Relaxed structures: Fm-3m Ag(111) on Pnma CaH2(100)

10 cells of Ag(111) on 3 of CaH2(100), with [2-31] along [011]; the film is strained by +2.9% and −3.2% in the plane and +0.3% along its normal. The learned potential PET-MAD placed the film on the substrate, for up to three pairs of terminations. DFT then relaxed up to 6 Å on each side of the interface, with the rest of the substrate held and the rest of the film rigid, and the same atoms of each slab alone.

The interface (Ag50Ca42H84), relaxed in r2SCAN+rVV10:
176
Lattice="3.5428 6.7632 0 -7.0857 6.7632 0 0 0 44.8" pbc="T T F"
H -4.426 5.528 6.974
H -0.883 5.528 6.974
H 2.66 5.528 6.974
H -0.886 2.774 7.21
H -4.429 9.537 7.21
H -0.886 9.537 7.21
Ca -2.656 4.23 7.815
Ca 0.887 4.23 7.815
Ca -2.656 10.993 7.815
Ca -4.428 7.483 8.153
Ca -0.886 7.483 8.153
Ca 2.657 7.483 8.153
H -6.2 6.343 8.703
H -2.657 6.343 8.703
H 0.886 6.343 8.703
H 0.888 2.196 9.301
H -2.655 8.959 9.301
H 0.888 8.959 9.301
H -4.43 4.599 9.648
H -0.887 4.599 9.648
H -4.43 11.363 9.648
H -4.43 7.25 10.381
H -0.887 7.25 10.381
H 2.656 7.25 10.381
Ca -6.202 5.99 10.909
Ca -2.659 5.99 10.909
Ca 0.884 5.99 10.909
Ca -0.886 2.64 10.995
Ca -4.429 9.403 10.995
Ca -0.886 9.403 10.995
H -2.657 3.857 11.602
H 0.885 3.857 11.602
H -2.657 10.62 11.602
H -6.2 7.952 12.261
H -2.657 7.952 12.261
H 0.886 7.952 12.261
H -4.428 5.575 12.578
H -0.886 5.575 12.578
H 2.657 5.575 12.578
H -0.886 2.894 13.264
H -4.428 9.658 13.264
H -0.886 9.658 13.264
Ca -2.657 4.141 13.829
Ca 0.886 4.141 13.829
Ca -2.657 10.904 13.829
Ca -4.428 7.522 13.952
Ca -0.886 7.523 13.952
Ca 2.657 7.522 13.952
H -6.2 6.276 14.516
H -2.657 6.276 14.516
H 0.886 6.276 14.516
H 0.886 2.193 15.203
H -2.657 8.956 15.203
H 0.886 8.956 15.203
H -4.428 4.57 15.52
H -0.886 4.57 15.52
H -4.428 11.333 15.52
H -4.428 7.25 16.206
H -0.886 7.25 16.206
H 2.657 7.25 16.206
Ca -6.2 6.004 16.771
Ca -2.657 6.004 16.771
Ca 0.886 6.004 16.771
Ca -0.886 2.622 16.894
Ca -4.428 9.386 16.894
Ca -0.886 9.386 16.894
H -2.657 3.869 17.459
H 0.886 3.869 17.459
H -2.657 10.632 17.459
H -6.2 7.952 18.145
H -2.657 7.952 18.145
H 0.886 7.952 18.145
H -4.428 5.575 18.462
H -0.886 5.575 18.462
H 2.657 5.575 18.462
H -0.886 2.894 19.149
H -4.428 9.658 19.149
H -0.886 9.658 19.149
Ca -2.657 4.141 19.713
Ca 0.886 4.141 19.713
Ca -2.657 10.904 19.713
Ca -4.428 7.522 19.836
Ca -0.886 7.523 19.836
Ca 2.657 7.522 19.836
H -6.2 6.276 20.401
H -2.657 6.276 20.401
H 0.886 6.276 20.401
H 0.886 2.193 21.087
H -2.657 8.956 21.087
H 0.886 8.956 21.087
H -4.428 4.57 21.404
H -0.886 4.57 21.404
H -4.428 11.333 21.404
H -4.434 7.242 22.096
H -0.884 7.249 22.098
H 2.659 7.251 22.09
Ca 0.889 5.999 22.638
Ca -6.207 6.016 22.652
Ca -2.655 6.01 22.655
Ca -0.876 9.404 22.732
Ca -0.895 2.63 22.769
Ca -4.429 9.382 22.76
H -2.654 3.881 23.336
H 0.882 3.855 23.31
H -2.657 10.636 23.288
H 0.907 7.944 23.98
H -2.67 7.963 24.002
H -6.209 7.938 24.063
H -0.866 5.561 24.349
H 2.632 5.555 24.339
H -4.426 5.578 24.425
H -0.863 9.714 24.945
H -0.886 2.92 25.039
H -4.451 9.664 25.003
Ca 0.882 4.122 25.546
Ca -2.653 10.847 25.52
Ca -2.658 4.129 25.615
Ca -0.866 7.58 25.62
Ca 2.617 7.524 25.692
Ca -4.411 7.535 25.765
H 0.877 6.218 26.329
H -6.324 6.15 26.415
H -2.54 6.282 26.383
H -2.613 8.819 26.572
H 0.819 8.779 26.571
H 0.904 2.08 26.956
Ag 0.988 5.967 28.251
Ag -1.957 6.55 28.345
Ag -2.509 9.318 28.342
Ag -3.272 12.107 28.281
Ag 0.405 8.736 28.37
Ag -5.317 10.015 28.38
Ag -1.077 3.984 28.517
Ag -4.044 4.601 28.491
Ag -0.311 1.321 28.582
Ag -4.671 7.288 28.722
Ag -0.257 7.098 30.641
Ag 2.563 6.43 30.72
Ag -3.772 10.489 30.696
Ag -1.681 2.378 30.821
Ag 0.497 4.429 30.779
Ag -2.394 5.088 30.809
Ag -3.016 7.807 30.816
Ag -0.949 9.782 30.763
Ag -5.268 5.716 30.855
Ag -5.899 8.495 30.894
Ag -0.077 2.816 33.126
Ag -2.911 3.493 33.126
Ag 2.049 4.845 33.126
Ag -0.786 5.522 33.126
Ag -3.62 6.198 33.126
Ag -6.454 6.874 33.126
Ag 1.34 7.551 33.126
Ag -1.494 8.227 33.126
Ag -4.329 8.903 33.126
Ag -2.203 10.932 33.126
Ag -0.618 1.236 35.471
Ag 1.508 3.265 35.471
Ag -1.326 3.942 35.471
Ag -4.16 4.618 35.471
Ag 0.8 5.971 35.471
Ag -2.035 6.647 35.471
Ag -4.869 7.323 35.471
Ag 0.091 8.676 35.471
Ag -2.743 9.352 35.471
Ag -3.452 12.057 35.471
Ag -1.861 2.355 37.836
Ag 0.265 4.384 37.836
Ag -2.57 5.06 37.836
Ag -5.404 5.736 37.836
Ag 2.39 6.413 37.836
Ag -0.444 7.089 37.836
Ag -3.278 7.765 37.836
Ag -6.112 8.442 37.836
Ag -1.152 9.794 37.836
Ag -3.987 10.471 37.836

The strained slab of Fm-3m Ag(111) alone (Ag50), relaxed in r2SCAN+rVV10:
50
Lattice="3.5428 6.7632 0 -7.0857 6.7632 0 0 0 23.04" pbc="T T F"
Ag -0.42 1.247 6.811
Ag 1.705 3.278 6.81
Ag -1.128 3.953 6.811
Ag -3.963 4.63 6.81
Ag 0.996 5.983 6.81
Ag -1.838 6.658 6.81
Ag -4.672 7.335 6.81
Ag 0.289 8.687 6.811
Ag -2.545 9.364 6.811
Ag -3.254 12.069 6.811
Ag -1.662 2.368 9.174
Ag 0.464 4.397 9.174
Ag -2.37 5.073 9.174
Ag -5.205 5.75 9.174
Ag 2.59 6.425 9.174
Ag -0.244 7.102 9.175
Ag -3.079 7.778 9.174
Ag -5.913 8.455 9.174
Ag -0.953 9.807 9.173
Ag -3.787 10.483 9.174
Ag -0.081 2.817 11.52
Ag -2.915 3.493 11.52
Ag 2.045 4.846 11.52
Ag -0.789 5.522 11.52
Ag -3.624 6.198 11.52
Ag -6.458 6.875 11.52
Ag 1.336 7.551 11.52
Ag -1.498 8.227 11.52
Ag -4.332 8.904 11.52
Ag -2.206 10.933 11.52
Ag -0.621 1.237 13.865
Ag 1.504 3.266 13.865
Ag -1.33 3.942 13.865
Ag -4.164 4.618 13.865
Ag 0.796 5.971 13.865
Ag -2.038 6.647 13.865
Ag -4.873 7.324 13.865
Ag 0.087 8.676 13.865
Ag -2.747 9.353 13.865
Ag -3.455 12.058 13.865
Ag -1.865 2.355 16.23
Ag 0.261 4.384 16.23
Ag -2.573 5.061 16.23
Ag -5.407 5.737 16.23
Ag 2.387 6.413 16.23
Ag -0.448 7.09 16.23
Ag -3.282 7.766 16.23
Ag -6.116 8.442 16.23
Ag -1.156 9.795 16.23
Ag -3.99 10.471 16.23
